Relaxed structures: Immm Na2PtO2(011) on P63mc GaN(10-10)

2 cells of Na2PtO2(011) on 2 of GaN(10-10), with [100] along [1-210]; the film is strained by +1.5% and −0.3% in the plane and +0.5% along its normal. The learned potential PET-MAD placed the film on the substrate, for up to three pairs of terminations. DFT then relaxed up to 6 Å on each side of the interface, with the rest of the substrate held and the rest of the film rigid, and the same atoms of each slab alone.

The interface (28 Ga, 28 N, 20 Na, 20 O and 10 Pt atoms), relaxed in r2SCAN+rVV10:
106
Lattice="3.1824 0 0 0 10.3655 0 0 0 51.2" pbc="T T F"
N 0.001 3.224 6.659
N 0.001 8.407 6.659
Ga 3.181 5.015 6.923
Ga 3.181 10.198 6.923
N 1.591 0.658 7.538
Ga 1.593 2.605 7.464
N 1.591 5.841 7.538
Ga 1.593 7.788 7.464
N 1.592 3.223 9.384
Ga 1.59 5.163 9.438
N 1.592 8.406 9.384
Ga 1.59 10.346 9.438
N 3.181 0.646 10.302
Ga 0.001 2.606 10.292
N 3.181 5.829 10.302
Ga 0.001 7.788 10.292
Ga 0 0 12.141
N 0 3.23 12.141
Ga 0 5.183 12.141
N 0 8.413 12.141
N 1.591 0.639 13.059
Ga 1.591 2.591 13.059
N 1.591 5.822 13.059
Ga 1.591 7.774 13.059
Ga 1.591 0 14.897
N 1.591 3.23 14.897
Ga 1.591 5.183 14.897
N 1.591 8.413 14.897
N 0 0.639 15.815
Ga 0 2.591 15.815
N 0 5.822 15.815
Ga 0 7.774 15.815
Ga 0 0 17.653
N 0 3.23 17.653
Ga 0 5.183 17.653
N 0 8.413 17.653
N 1.591 0.639 18.571
Ga 1.591 2.591 18.571
N 1.591 5.822 18.571
Ga 1.591 7.774 18.571
Ga 1.588 0.002 20.396
N 1.621 3.232 20.423
Ga 1.597 5.184 20.396
N 1.564 8.414 20.423
N 3.18 0.643 21.276
Ga 0.035 2.588 21.341
N 0.004 5.826 21.276
Ga 3.15 7.77 21.341
Ga 3.174 0.017 23.114
Ga 0.013 5.2 23.114
N 0.095 3.23 23.223
N 3.092 8.413 23.223
N 1.573 0.602 24.016
Ga 1.702 2.471 24.042
N 1.613 5.785 24.015
Ga 1.485 7.655 24.042
Na 0.461 4.779 25.726
Na 2.731 9.963 25.726
O 2.069 3.046 26.031
O 1.124 8.229 26.032
Pt 0.507 2.016 26.886
Pt 2.687 7.198 26.886
O 2.111 0.928 27.599
O 1.082 6.109 27.598
Na 2.368 4.356 28.266
Na 0.831 9.537 28.266
Na 2.407 1.462 29.759
Na 0.821 6.645 29.761
O 2.411 5.069 30.452
O 0.813 10.252 30.452
Pt 0.817 3.91 31.052
Pt 2.408 9.092 31.052
O 2.406 2.764 31.661
O 0.815 7.947 31.661
Na 0.818 1.188 32.362
Na 2.409 6.37 32.362
Na 2.408 3.419 33.847
Na 0.816 8.602 33.847
O 0.818 1.847 34.547
O 2.409 7.029 34.547
Pt 2.408 0.703 35.154
Pt 0.817 5.886 35.154
O 2.406 4.741 35.763
O 0.815 9.924 35.763
Na 0.818 3.164 36.465
Na 2.409 8.347 36.465
Na 0.816 0.213 37.949
Na 2.408 5.396 37.949
O 0.818 3.823 38.649
O 2.409 9.006 38.649
Pt 2.408 2.68 39.256
Pt 0.817 7.862 39.256
O 0.815 1.535 39.865
O 2.406 6.717 39.865
Na 0.815 5.128 40.567
Na 2.406 10.311 40.567
Na 0.804 2.169 42.024
Na 2.396 7.352 42.024
O 2.4 0.595 42.765
O 0.809 5.777 42.765
Pt 2.399 4.615 43.354
Pt 0.808 9.797 43.354
O 0.81 3.456 43.956
O 2.401 8.639 43.956
Na 2.404 1.955 44.568
Na 0.813 7.138 44.568

The strained slab of Immm Na2PtO2(011) alone (20 Na, 20 O and 10 Pt atoms), relaxed in r2SCAN+rVV10:
50
Lattice="3.1824 0 0 0 10.3655 0 0 0 32" pbc="T T F"
Na 0.828 4.628 6.59
Na 2.419 9.81 6.59
O 2.419 3.14 7.2
O 0.828 8.323 7.2
Pt 0.828 1.971 7.785
Pt 2.419 7.154 7.785
O 2.419 0.806 8.383
O 0.828 5.988 8.383
Na 2.42 4.426 9.139
Na 0.829 9.609 9.139
Na 2.422 1.482 10.572
Na 0.831 6.664 10.572
O 2.421 5.098 11.307
O 0.83 10.28 11.307
Pt 0.83 3.928 11.887
Pt 2.421 9.111 11.887
O 2.42 2.783 12.496
O 0.828 7.966 12.496
Na 0.831 1.206 13.197
Na 2.422 6.389 13.197
Na 2.421 3.438 14.681
Na 0.83 8.621 14.681
O 0.831 1.865 15.382
O 2.422 7.048 15.382
Pt 2.421 0.722 15.989
Pt 0.83 5.905 15.989
O 2.42 4.76 16.598
O 0.828 9.942 16.598
Na 0.831 3.183 17.299
Na 2.422 8.366 17.299
Na 0.83 0.232 18.784
Na 2.421 5.414 18.784
O 0.831 3.842 19.484
O 2.422 9.025 19.484
Pt 2.421 2.699 20.091
Pt 0.83 7.881 20.091
O 0.828 1.553 20.7
O 2.42 6.736 20.7
Na 0.829 5.147 21.402
Na 2.42 10.33 21.402
Na 0.818 2.188 22.859
Na 2.409 7.371 22.859
O 2.413 0.614 23.6
O 0.822 5.796 23.6
Pt 2.413 4.633 24.188
Pt 0.822 9.816 24.188
O 0.823 3.475 24.791
O 2.414 8.658 24.791
Na 2.417 1.974 25.403
Na 0.826 7.157 25.403
